Relaxed structures: BaTi on amorphous Al2O3

The learned potential PET-MAD made the oxide and the electrode by melting and quenching. DFT then relaxed the atoms toward forces of 0.1 eV/Å.

A periodic stack of oxide and electrode (Al58Ba15O87Ti15), relaxed in r2SCAN:
175
Lattice="10.5 0 0 0 10.5 0 0 0 27.215" pbc="T T T"
O 1.01 7.023 0.047
O 8.986 2.576 0.311
Al 1.792 3.15 0.325
O 3.546 2.615 0.417
O 6.6 6.792 0.374
Al 4.877 1.396 0.484
Al 8.747 10.411 0.535
O 9.3 6.033 0.642
O 8.816 8.611 0.572
O 0.501 4.231 0.917
Al 5.129 5.947 1.039
O 2.239 9.693 1.149
O 1.263 1.68 1.392
Al 0.47 5.895 1.371
Al 7.595 7.71 1.478
O 3.778 6.905 1.566
O 5.725 1.51 2.023
O 8.405 0.67 2.089
Al 8.896 2.389 2.079
O 6.828 9.039 2.326
O 5.563 4.884 2.376
O 7.716 3.62 2.546
Al 6.752 0.246 2.939
O 1.08 6.474 2.9
Al 2.156 9.799 2.886
Al 2.874 6.829 3.031
O 7.628 6.86 3.017
Al 6.132 2.901 3.093
Al 1.067 1.612 3.173
O 10.145 2.676 3.25
Al 7.89 5.176 3.405
O 0.478 10.323 3.394
O 2.76 0.816 3.568
O 2.71 8.419 3.834
Al 6.581 8.135 3.986
Al 5.109 5.216 4.063
O 9.489 5.157 4.105
O 3.305 5.462 4.084
O 7.044 1.627 4.15
O 4.926 3.384 4.298
O 5.848 9.83 4.276
Al 0.202 6.371 4.514
O 5.237 7.027 4.514
Al 10.385 3.574 4.832
O 6.845 4.957 4.826
O 1.294 2.351 4.961
Al 0.03 9.775 5.023
O 0.435 7.997 5.248
Al 2.487 1.121 5.313
O 0.941 5.011 5.481
O 7.443 8.066 5.62
Al 2.331 8.507 5.648
O 9.069 0.035 5.713
Al 2.658 5.2 5.729
Al 7.794 1.58 5.752
O 8.931 3.041 5.813
Al 5.179 10.389 5.772
O 1.611 10.155 5.873
O 4.123 1.332 6.025
Al 4.842 2.986 5.995
Al 7.645 4.239 6.249
Al 4.652 7.406 6.174
O 4.086 9.083 6.214
O 2.913 6.896 6.298
O 6.517 2.879 6.635
O 3.776 4.216 6.643
Al 7.966 9.462 6.608
O 6.71 0.245 6.671
Al 7.381 7.046 7.202
O 8.109 5.471 7.368
O 5.653 6.833 7.44
O 8.141 8.447 8.019
Ba 5.948 1.321 9.241
Ba 4.28 5.402 9.205
Ba 8.871 4.686 9.97
Ba 9.023 9.213 10.383
Ti 6.018 3.308 12.216
Ba 1.187 2.252 12.287
Ti 8.053 1.754 12.601
Ba 1.715 7.074 12.618
Ba 5.277 10.387 13.168
Ba 5.855 6.749 13.287
Ti 8.307 4.252 13.515
Ti 9.011 6.972 13.658
Ti 8.891 10.012 14.348
Ti 6.578 2.685 14.642
Ti 0.001 4.912 14.579
Ti 9.199 2.108 15.123
Ba 3.695 4.104 15.215
Ba 1.97 10.353 15.615
Ti 10.414 7.479 15.692
Ti 8.344 5.736 16.017
Ti 7.812 8.321 15.986
Ti 6.993 0.42 16.123
Ti 9.334 10.304 17.075
Ba 0.56 4.3 17.916
Ba 7.285 3.017 18.179
Ti 9.524 7.814 18.213
Ba 3.704 7.273 18.349
Al 7.163 6.434 18.416
Ti 7.363 9.172 18.568
Ba 3.897 1.399 18.898
O 6.087 7.682 19.327
O 1.636 5.821 19.844
O 9.964 7.773 20.249
O 6.029 2.109 20.333
Al 3.024 4.78 20.526
O 7.57 9.202 20.623
Al 6.84 0.509 20.79
Ba 10.214 10.412 20.787
O 8.126 5.95 20.906
Al 0.721 6.777 20.978
O 4.062 7.736 21.024
Al 5.706 8.38 20.97
Al 8.349 7.673 21.235
O 3.453 3.214 21.47
Al 5.295 3.171 21.511
O 5.345 10.105 21.494
Al 8.971 4.892 21.897
O 8.025 0.892 22.02
O 2.659 5.551 22.178
O 1.433 7.862 22.233
O 6.063 4.498 22.285
O 0.017 5.661 22.283
O 6.627 7.576 22.328
Al 3.183 7.281 22.433
O 9.111 3.356 22.462
O 5.075 1.945 22.805
O 9.122 7.949 22.827
Al 4.571 0.161 22.975
Al 6.033 6.031 23.024
O 2.833 0.856 23.231
Al 8.452 2.008 23.248
Al 3.165 2.638 23.166
Al 1.377 5.11 23.306
O 1.569 3.387 23.592
O 3.615 9.005 23.643
O 4.455 6.604 23.65
Al 0.202 7.722 23.706
O 0.589 9.471 24.141
Al 7.871 7.933 24.201
O 9.877 1.458 24.253
Al 2.256 10.044 24.258
Al 5.575 2.149 24.536
O 7.136 6.182 24.465
O 1.461 6.486 24.479
O 5.394 0.357 24.569
O 7.339 2.367 24.575
O 4.087 3.183 24.643
O 8.121 9.709 24.68
Al 0.428 2.796 24.839
Al 4.553 7.926 24.761
Al 9.74 10.336 24.952
O 9.492 7.529 25.18
O 6.164 8.365 25.215
O 10.202 4.236 25.414
Al 6.53 10.044 25.635
O 2.432 10.209 25.979
Al 6.752 5.687 26.137
Al 2.205 6.358 26.117
O 3.473 7.687 26.144
O 1.325 2.089 26.161
Al 4.108 3.748 26.317
O 5.682 2.438 26.447
Al 7.516 2.491 26.403
O 7.704 4.308 26.505
O 2.557 4.676 26.54
O 5.108 5.165 26.618
O 7.458 0.597 26.742
O 10.203 10.446 26.699
Al 9.815 7.462 26.859
Al 9.449 4.305 26.988
Al 3.412 9.214 27.13
Al 1.343 0.544 27.188
O 4.886 10.188 27.18

A periodic stack of oxide and electrode (Al58Ba15O87Ti15), relaxed in r2SCAN:
175
Lattice="10.5 0 0 0 10.5 0 0 0 26.1983" pbc="T T T"
Al 5.554 7.515 0.006
O 7.484 7.921 0.282
O 2.726 2.131 0.535
O 2.56 10.158 0.478
Al 8.652 1.334 0.632
Al 0.686 10.223 0.737
Al 2.426 8.119 0.836
O 4.246 8.19 1.124
O 0.315 3.418 1.218
O 5.545 3.747 1.201
Al 6.899 4.915 1.317
Al 1.54 4.877 1.384
O 0.793 8.629 1.594
O 6.212 6.469 1.676
Al 2.708 1.075 1.928
O 2.205 6.635 1.861
Al 7.494 7.714 2.081
O 0.05 5.56 2.221
O 8.745 1.106 2.299
O 1.065 0.708 2.369
Al 9.726 4.033 2.474
O 2.931 4.431 2.459
Al 4.435 3.58 2.607
O 7.944 4.349 2.603
Al 0.353 7.248 2.658
Al 4.622 8.396 2.826
O 3.939 1.874 3.033
O 6.367 8.773 3.02
O 9 7.553 3.055
Al 10.124 1.17 3.362
Al 2.741 5.93 3.526
O 10.114 2.942 3.825
O 4.18 6.983 3.843
O 3.903 9.78 3.753
O 5.405 4.205 3.997
O 1.341 6.912 4.174
Al 7.243 4.651 4.284
Al 4.5 1.069 4.527
O 6.917 6.422 4.629
Al 6.528 9.406 4.687
O 10.028 0.193 4.757
O 6.239 0.619 4.755
O 9.036 5.295 4.84
Al 8.657 7.072 4.831
O 2.78 4.738 4.923
Al 5.316 6.813 5.231
O 7.739 3.215 5.335
Al 9.507 3.667 5.332
O 7.934 8.77 5.416
Al 3.549 9.336 5.514
Al 4.341 4.131 5.637
O 5.226 8.566 5.681
O 10.044 7.779 5.847
Al 9.506 9.513 5.848
O 3.507 0.558 5.932
O 5.055 2.467 5.883
Al 1.211 7.23 5.918
Al 6.771 1.881 5.961
Al 1.753 4.364 6.349
O 2.31 8.514 6.344
O 4.938 5.608 6.399
O 0.215 3.609 6.527
O 3.15 3.521 7.048
O 1.536 5.949 7.087
O 7.391 1.208 7.417
Al 3.748 1.807 7.379
O 9.545 10.045 7.499
Al 9.019 1.115 8.269
Ba 3.813 5.854 8.692
Ba 7.342 8.855 8.709
Ba 1.323 9.841 8.676
Ba 10.137 4.763 9.151
Ba 6.539 2.224 9.997
Ti 9.81 1.58 10.879
Ba 2.94 1.957 11.21
Ti 8.928 9.829 11.902
Ti 8.01 7.328 12.265
Ba 1.508 8.289 12.271
Ti 8.198 4.493 12.451
Ti 0.188 3.411 12.64
Ti 8.388 1.885 13.127
Ba 4.685 5.936 13.102
Ti 0.263 0.787 13.252
Ti 10.059 6.05 13.277
Ba 5.737 10.002 13.54
Ti 6.639 3.467 14.268
Ti 9.174 8.445 14.407
Ti 9.249 3.861 14.948
Ti 7.913 6.088 14.945
Ba 2.367 3.478 15.436
Ti 0.046 6.299 15.806
Ba 1.934 9.428 16.153
Ba 8.996 0.813 16.558
Ti 9.007 7.641 17.389
Ba 6.023 3.501 17.621
Ba 5.776 7.987 17.578
Ti 9.408 4.823 17.947
Al 2.875 1.405 18.273
O 8.489 9.247 18.269
O 1.994 10.375 18.689
O 4.573 1.506 18.978
O 7.492 1.12 19.221
O 9.998 1.141 19.526
Al 8.848 2.597 19.531
O 10.344 3.865 19.48
Ba 1.374 6.936 19.589
O 5.534 9.486 19.689
Al 8.758 10.291 19.651
Al 5.891 0.656 19.813
O 2.359 2.264 19.9
Al 8.219 6.49 19.948
Al 0.93 0.188 20.028
O 4.909 3.988 19.959
O 5.123 6.87 20.017
O 10.344 9.244 20.35
Al 4.127 2.505 20.497
Al 1.238 3.513 20.491
Al 5.542 5.367 20.748
Al 4.714 8.394 20.75
O 2.271 4.89 20.849
O 7.289 5.274 20.974
O 2.984 8.535 20.987
O 5.46 1.457 21.343
O 8.42 2.67 21.41
O 8.169 7.66 21.386
O 8.292 10.291 21.383
O 1.441 0.3 21.803
Al 9.428 8.864 21.885
Al 8.356 4.352 22.026
O 0.857 3.03 22.207
Al 1.948 9.132 22.239
O 3.756 2.919 22.265
Al 3.268 4.607 22.251
O 9.832 5.201 22.255
Al 8.14 1.208 22.408
O 5.493 8.617 22.391
O 4.894 5.37 22.451
Al 7.134 8.006 22.813
O 0.446 8.309 22.76
Al 0.871 1.478 23.021
Al 5.113 1.963 23.056
Al 0.51 4.482 23.269
O 9.662 0.934 23.408
O 2.184 5.224 23.52
O 6.77 1.125 23.602
O 7.562 4.216 23.615
O 8.445 8.976 23.591
O 2.79 8.93 23.715
Al 4.44 9.293 23.672
O 4.261 0.583 23.909
Al 5.882 5.154 23.96
O 6.962 6.71 24.012
O 5.298 3.395 24.44
O 1.8 1.676 24.508
Al 0.646 7.855 24.533
O 10.271 3.63 24.698
Al 9.29 10.191 24.66
O 9.912 6.687 24.878
O 5.537 9.008 25.042
Al 6.332 0.13 25.107
Al 8.556 3.904 25.052
Al 2.899 5.757 25.092
O 4.715 6.101 25.231
Al 8.267 6.847 25.28
O 0.17 9.359 25.346
Al 3.247 0.977 25.422
O 2.076 7.282 25.492
O 7.961 0.058 25.794
Al 1.056 2.749 25.901
Al 5.848 2.737 25.984
O 2.069 4.507 25.965
O 5.236 1.118 26.128
O 7.705 2.683 26.081
O 7.902 5.23 26.073
O 10.306 1.159 26.194

A periodic stack of oxide and electrode (Al58Ba15O87Ti15), relaxed in r2SCAN:
175
Lattice="10.5 0 0 0 10.5 0 0 0 27.6728" pbc="T T T"
O 8.903 8.196 0.196
O 6.792 10.403 0.342
O 1.265 0.904 0.485
O 6.276 7.278 0.588
O 8.893 1.953 0.658
Al 7.026 5.724 0.804
Al 7.24 8.71 0.8
Al 9.974 6.989 0.956
Al 2.934 1.069 1.198
Al 3.975 5.928 1.333
O 5.491 4.837 1.425
Al 10.446 1.654 1.454
Al 2.44 8.553 1.572
Al 7.719 0.819 1.714
O 8.525 6.189 1.83
O 0.977 7.522 1.872
O 3.588 2.495 1.978
O 6.528 2.013 2.211
Al 5.274 3.181 2.321
O 3.719 7.51 2.341
O 2.676 10.172 2.349
O 2.726 5.074 2.361
O 7.51 9.396 2.434
O 9.461 0.621 2.548
O 0.808 2.765 2.549
Al 1.574 6.225 3.073
Al 2.711 3.329 3.317
O 0.07 5.401 3.324
Al 8.881 5.798 3.489
Al 0.002 3.603 3.942
O 4.555 3.782 3.863
Al 7.476 8.773 4.051
Al 2.485 10.493 4.092
Al 9.764 0.473 4.234
O 8.669 4.184 4.246
Al 4.031 7.681 4.155
O 2.984 1.626 4.449
O 8.522 7.269 4.442
O 2.123 7.129 4.487
O 5.92 8.024 4.453
O 1.65 3.98 4.686
O 0.799 10.094 4.69
O 3.629 9.335 4.806
O 10.165 2.053 4.921
O 8.217 10.29 4.95
Al 4.818 4.605 5.372
O 4.376 6.332 5.363
O 5.837 1.689 5.678
Al 4.123 1.824 5.829
Al 7.997 4.154 5.917
O 6.432 5.029 5.96
Al 5.9 7.099 6.028
Al 7.283 0.889 6.148
Al 8.885 7.022 6.213
Al 1.618 7.114 6.2
O 3.745 3.547 6.41
Al 2.002 4.085 6.41
O 10.421 7.863 6.394
Al 0.629 9.517 6.4
Al 3.749 9.437 6.611
Al 10.088 2.024 6.707
O 8.287 2.458 6.65
O 9.066 5.347 6.665
O 7.397 7.664 6.869
O 2.154 8.707 6.897
O 3.601 0.617 7.019
O 1.841 5.675 7.109
O 5.041 8.367 7.128
O 10.439 0.366 7.248
O 0.854 3.079 7.296
O 7.122 10.45 7.619
Al 6.55 8.808 8.152
Ba 2.109 1.547 9.125
Ba 10.168 5.02 9.09
Ba 6.512 2.16 9.178
Ba 9.303 9.967 9.637
Ba 3.901 5.752 9.946
Ba 4.273 9.916 11.397
Ti 9.205 2.611 11.793
Ba 7.241 7.484 11.936
Ti 1.341 3.311 12.287
Ti 0.399 0.663 12.392
Ti 7.669 0.83 12.473
Ti 4.07 2.987 12.481
Ti 6.611 3.604 12.663
Ba 1.343 7.275 12.841
Ti 9.18 4.678 13.121
Ti 4.626 5.467 13.596
Ti 5.7 1.12 13.99
Ti 2.586 1.422 13.954
Ti 0.1 2.407 14.339
Ti 7.969 2.667 14.612
Ti 2.5 3.953 14.678
Ti 7.045 5.262 14.925
Ti 5.151 3.34 14.992
Ba 8.99 9.512 15.226
Ba 4.434 8.568 15.388
Ba 10.22 5.135 16.323
Ba 1.146 1.41 17.741
Ba 6.761 1.653 17.814
Ba 3.775 5.357 18.153
Ba 7.716 6.967 18.646
O 9.502 1.282 19.369
Al 8.966 10.05 19.682
O 7.117 3.02 20.334
Al 8.542 2.034 20.626
O 9.792 6.244 20.563
O 10.436 9.325 20.629
O 2.864 9.467 20.732
O 3.59 6.307 20.804
O 7.79 0.399 20.977
O 5.109 1.061 20.95
O 7.122 5.774 21.02
O 1.633 1.507 21.141
O 5.589 8.504 21.082
Al 3.783 8.054 21.22
Al 5.727 2.747 21.325
O 3.979 3.355 21.294
Al 8.734 5.054 21.337
Al 1.357 10.133 21.27
Al 3.436 1.544 21.426
O 9.576 3.315 21.402
Al 9.931 7.777 21.458
Al 6.226 10.203 21.505
Al 6.826 7.35 21.743
O 8.285 8.238 21.763
Al 3.286 4.945 21.904
Al 0.74 2.924 22.018
O 1.499 4.588 22.288
O 0.584 7.368 22.878
O 3.451 7.872 22.985
O 1.249 9.919 23.01
O 5.932 2.62 23.084
O 9.028 5.464 23.072
O 3.463 1.107 23.166
O 5.929 10.217 23.235
Al 0.336 5.663 23.302
O 6.384 7.147 23.45
O 4.266 5.194 23.454
O 0.855 2.291 23.67
Al 1.861 8.356 23.842
Al 4.632 6.904 23.922
Al 1.954 0.682 24.042
Al 5.083 1.22 24.002
Al 5.407 3.933 24.217
Al 7.722 6.113 24.215
O 6.7 4.872 24.79
Al 6.06 9.27 24.798
O 0.532 5.015 24.939
O 4.418 2.724 25.049
O 2.466 9.587 25.122
O 2.183 7.053 25.216
Al 0.755 3.139 25.287
O 4.811 7.982 25.341
O 8.886 6.685 25.442
O 5.327 0.235 25.496
O 7.589 9.026 25.46
O 1.803 1.434 25.714
O 9.666 3.345 26.081
Al 9.062 8.456 26.077
O 10.493 9.428 26.06
Al 3.237 2.451 26.285
Al 9.525 5.197 26.267
Al 3.264 8.062 26.256
O 2.161 3.861 26.361
Al 1.821 5.681 26.388
Al 1.421 10.234 26.605
O 6.692 2.378 26.665
Al 5.792 0.977 27.011
Al 8.209 2.995 27.085
O 8.075 4.781 27.374
O 0.245 5.955 27.366
O 3.209 6.421 27.432
O 4.008 1.332 27.46
O 2.574 9.085 27.574

A periodic stack of oxide and electrode (Al58Ba15O87Ti15), relaxed in r2SCAN:
175
Lattice="10.5 0 0 0 10.5 0 0 0 26.9715" pbc="T T T"
O 8.052 2.831 0.075
Al 2.294 3.844 0.059
O 8.386 0.171 0.288
Al 7.923 6.693 0.446
Al 5.098 4.744 0.496
O 6.227 6.081 0.641
O 3.374 4.966 0.854
O 4.691 0.575 0.981
O 4.036 8.317 1.003
O 5.446 3.062 1.208
Al 2.429 7.387 1.308
O 7.322 8.336 1.324
Al 3.115 9.982 1.338
Al 0.872 1.843 1.409
O 0.976 6.144 1.44
O 1.376 3.5 1.551
Al 7.159 2.926 1.659
Al 5.626 7.875 1.738
Al 8.748 0.385 1.963
O 2.305 0.998 2.041
O 8.796 6.513 2.06
O 1.845 8.903 2.244
O 7.241 1.261 2.415
Al 5.579 0.622 2.512
O 9.996 1.567 2.502
Al 2.241 4.902 2.509
O 9.593 9.473 2.492
O 7.459 4.175 2.745
Al 8.497 8.144 2.724
Al 10.329 6.096 2.821
O 3.097 6.492 2.87
O 5.545 9.412 2.869
O 5.822 6.821 3.177
Al 2.977 1.977 3.352
O 3.252 3.709 3.441
Al 0.688 8.959 3.726
O 4.59 1.381 3.79
O 0.84 5.056 3.815
Al 6.858 5.38 3.792
O 10.107 7.487 3.955
Al 10.383 1.374 4.222
Al 4.287 6.564 4.222
O 7.708 8.322 4.303
O 1.603 1.757 4.459
Al 6.088 8.955 4.476
O 5.398 5.048 4.723
O 10.383 10.226 4.832
Al 3.998 4.122 5.015
O 8.109 5.704 5.043
O 1.819 8.574 5.14
O 4.657 8.129 5.161
O 6.328 0.016 5.267
O 9.123 2.061 5.285
O 3.108 5.601 5.406
Al 8.791 7.367 5.425
Al 1.378 5.213 5.523
Al 4.955 1.296 5.661
Al 3.341 9.075 5.946
Al 7.618 1.075 6.001
O 3.77 2.723 5.989
O 3.468 0.325 6.127
Al 2.179 1.903 6.186
O 1.174 3.621 6.283
O 6.32 2.114 6.528
Al 10.097 2.855 6.615
O 0.746 6.278 6.734
Al 10.226 10.366 6.651
Al 1.319 7.904 6.814
Al 7.922 5.351 6.91
O 0.637 1.364 6.993
O 8.579 0.211 7.157
O 9.046 3.967 7.413
O 2.956 8.174 7.391
O 0.247 9.023 7.579
Ba 4.643 6.652 8.435
Ba 8.538 8.548 8.79
Ba 6.804 3.05 8.937
Ba 0.637 5.014 9.187
Ba 3.775 2.164 11.575
Ti 3.671 5.458 11.597
Ba 10.005 1.99 12.496
Ba 6.126 8.502 12.627
Ba 2.358 8.831 12.983
Ba 9.891 6.572 13.553
Ba 6.582 4.449 13.855
Ti 6.718 0.73 14.488
Ba 2.904 4.633 14.64
Ti 3.707 1.144 14.976
Ti 9.783 10.299 15.135
Ti 7.434 8.623 15.475
Ti 1.061 1.825 15.779
Ti 8.642 2.131 15.816
Ti 4.957 9.959 16.128
Ti 1.845 9.919 16.227
Ti 5.976 2.004 16.633
Ti 9.945 8.347 16.697
Ti 7.809 10.354 17.102
Ti 3.176 1.095 17.72
Ba 0.357 4.599 17.806
Ba 3.011 7.486 17.779
Ti 10.418 0.425 17.883
Ba 7.124 6.08 18.145
Ti 8.221 2.381 18.453
O 8.711 4.292 19.246
Al 9.669 8.282 19.217
O 3.296 0.653 19.829
O 0.421 0.413 19.936
Ba 6.029 9.898 19.931
O 2.276 8.268 20.137
Al 1.894 9.988 20.165
O 7.994 1.65 20.453
Al 9.767 1.436 20.73
O 6.702 7.286 20.717
O 5.261 2.827 20.944
Al 9.166 4.467 20.923
O 9.428 8.199 20.945
O 1.153 5.643 21.044
Al 3.784 1.769 21.072
O 10.41 3.135 21.052
O 3.856 5.88 21.14
Al 2.374 6.95 21.273
O 2.879 3.242 21.422
Al 6.913 2.543 21.487
Al 1.341 3.994 21.604
Al 5.283 6.896 21.681
O 7.717 4.011 21.806
Al 4.434 4.253 21.84
Al 7.945 8.049 21.811
O 4.453 8.407 21.877
O 1.949 10.201 22.055
O 9.301 5.707 22.295
O 7.41 9.645 22.256
O 4.279 0.756 22.498
O 9.731 0.798 22.476
O 5.743 5.377 22.568
Al 3.526 9.59 22.707
O 1.805 7.349 22.925
Al 7.601 5.394 22.964
Al 0.401 6.163 23.024
O 6.824 1.691 23.055
Al 0.764 0.304 23.231
Al 8.094 0.409 23.171
O 0.982 4.42 23.274
O 7.369 7.183 23.313
O 4.624 3.426 23.484
Al 5.154 1.746 23.706
O 1.36 1.728 24.235
O 3.388 9.055 24.37
Al 5.437 4.727 24.505
Al 0.671 3.341 24.591
O 7.309 4.623 24.578
O 0.214 6.824 24.677
Al 1.663 8.104 24.724
O 0.893 9.796 24.682
O 8.348 0.239 24.909
Al 6.497 7.502 24.866
O 9.51 2.926 25.034
O 5.2 6.386 24.968
O 4.879 1.045 25.295
O 5.971 9.135 25.556
Al 4.325 9.811 25.676
Al 1.644 0.731 25.756
Al 8.45 4.12 25.837
O 1.157 4.478 25.899
O 7.963 7.759 25.924
O 5.006 3.801 25.965
Al 9.028 1.467 26.13
Al 7.663 9.51 26.146
Al 0.452 6.132 26.332
O 2.8 2.261 26.527
O 1.803 7.405 26.464
O 9.173 5.527 26.63
O 2.775 10.149 26.569
O 0.27 1.288 26.804
Al 4.602 2.093 26.782

A periodic stack of oxide and electrode (Al58Ba15O87Ti15), relaxed in r2SCAN:
175
Lattice="10.5 0 0 0 10.5 0 0 0 25.5132" pbc="T T T"
Al 9.636 3.057 0.144
O 6.693 5.443 0.54
Al 10.364 6.127 0.577
O 0.931 2.945 0.833
O 1.574 6.162 0.773
O 8.771 1.688 1.005
O 4.124 1.313 1.085
O 3.729 4.286 1.119
O 9.576 4.636 1.157
O 2.437 9.261 1.191
Al 7.005 1.523 1.349
O 6.199 3.119 1.316
O 6.325 10.371 1.38
Al 9.587 0.165 1.507
Al 6.918 8.678 1.643
Al 4.568 10.039 1.567
O 10.26 7.617 1.661
Al 2.547 5.316 1.949
O 5.163 8.293 1.923
Al 4.56 2.874 1.954
O 0.593 0.718 2.137
Al 1.544 7.904 2.056
Al 6.692 5.561 2.322
O 7.499 7.165 2.527
O 8.464 9.533 2.539
Al 1.103 2.552 2.57
O 2.817 6.894 2.76
Al 2.093 10.477 2.798
Al 9.322 4.353 2.899
Al 9.127 7.554 3.046
O 7.298 1.587 3.203
O 1.837 4.324 3.224
O 7.616 4.339 3.208
O 3.863 10.2 3.172
O 5.226 5.738 3.285
Al 4.439 7.339 3.261
O 2.325 1.665 3.488
O 10.114 2.901 3.483
O 5.069 3.047 3.64
O 9.737 5.877 3.588
O 1.237 9.071 3.575
Al 7.777 0.09 3.968
Al 6.97 3.066 4.321
O 9.424 0.175 4.727
Al 4.645 4.422 4.711
O 9.47 7.96 4.752
O 4.417 8.257 4.795
Al 4.638 10.035 4.772
O 6.415 10.119 4.942
Al 9.818 1.912 4.981
Al 2.06 4.827 5.006
Al 0.135 9.296 5.015
Al 2.556 1.853 5.237
O 3.549 5.813 5.177
Al 9.748 6.22 5.324
O 8.298 2.601 5.49
O 3.142 3.48 5.487
O 6.125 4.159 5.652
O 3.694 0.63 5.787
O 0.858 1.875 5.852
O 0.724 5.484 5.896
Al 4.265 7.113 6.131
O 8.461 5.843 6.399
O 5.885 6.809 6.718
O 0.497 9.103 6.676
Ba 7.878 8.656 6.983
Al 6.814 5.304 7.053
Ba 5.608 1.889 7.508
O 3.53 7.42 7.633
Ba 9.62 3.864 7.83
Ba 1.219 0.442 8.217
Ba 1.302 7.227 8.576
Ti 5.155 7.169 8.776
Ti 6.644 4.659 10.064
Al 3.948 9.552 10.138
Ti 6.605 9.622 10.166
Ti 7.66 7.081 10.304
Ti 7.951 1.935 10.372
Ba 3.339 4.044 10.671
Ti 5.511 1.125 11.138
Ti 9.174 9.591 11.132
Ti 5.19 7.04 11.281
Ti 8.964 4.261 11.498
Ti 9.535 7.091 12.042
Ba 0.763 1.568 12.419
Ti 6.66 3.167 12.468
Ba 2.088 8.259 12.599
Ti 7.151 8.507 12.596
Ti 7.784 0.668 12.708
Ti 7.275 5.81 12.684
Ti 9.495 9.136 13.791
Ba 4.564 0.43 14.091
Ba 4.139 5.393 14.364
Ba 10.133 5.517 14.987
Ba 8.974 1.984 16.014
Ba 7.182 8.199 16.391
Ba 1.109 8.993 17.505
Ba 5.383 3.042 17.59
Al 2.854 5.186 17.775
Al 8.287 5.112 18.177
O 2.961 3.509 18.431
O 8.188 1.595 18.582
O 6.557 5.186 18.639
O 3.364 8.62 18.942
O 6.347 9.729 18.871
O 0.19 2.912 19.108
O 8.836 7.912 19.055
O 3.723 5.968 19.18
O 1.079 6.882 19.172
O 0.283 0.212 19.449
Al 6.953 0.81 19.52
Al 9.646 1.54 19.615
Al 1.875 2.881 19.604
O 9.277 5.256 19.742
Al 5.399 5.945 19.675
Al 4.815 9.143 19.656
O 5.555 1.765 19.906
Al 10.004 6.882 19.917
Al 7.539 8.692 19.889
Al 2.573 7.362 19.995
O 5.811 7.652 20.086
O 2.547 1.427 20.505
O 8.04 10.401 20.619
Al 1.428 0.012 20.749
Al 10.147 3.996 20.684
O 1.452 4.074 20.936
O 1.743 8.765 20.951
Al 4.27 1.561 21.127
O 4.492 10.112 21.109
O 9.469 2.408 21.179
O 5.835 5.487 21.38
O 4.1 3.473 21.574
O 2.994 6.508 21.559
O 7.67 8.154 21.576
Al 2.796 4.735 21.82
O 10.209 7.084 21.752
Al 6.282 7.137 21.98
Al 5.684 3.951 22.261
Al 8.152 9.771 22.285
O 0.63 10.444 22.334
O 7.027 2.812 22.358
O 9.455 4.564 22.373
Al 0.69 8.537 22.389
Al 8.863 2.887 22.837
O 4.893 7.967 22.786
Al 4.89 9.775 22.842
O 4.845 1.268 22.88
Al 9.1 6.183 22.931
O 6.616 10.028 23.109
O 8.587 0.965 23.211
Al 6.751 1.3 23.299
Al 3.383 6.963 23.319
O 9.467 9.008 23.258
O 7.286 6.43 23.377
O 2.728 5.179 23.548
O 2.026 8.224 23.73
Al 10.241 0.407 23.852
O 5.422 4.146 24.035
O 10.461 2.353 24.1
O 3.206 2.735 24.544
O 8.295 3.529 24.576
O 9.666 6.744 24.597
O 4.08 10.075 24.552
O 1.443 0.452 24.726
Al 4.438 1.422 24.723
Al 3.834 4.592 24.789
O 4.479 6.451 24.766
O 6.263 1.715 24.944
Al 1.589 2.199 24.884
Al 6.277 6.696 24.867
Al 8.954 8.399 24.854
Al 2.418 9.522 24.911
Al 6.682 3.769 25.233
O 7.303 8.119 25.483
O 9.658 9.893 25.469
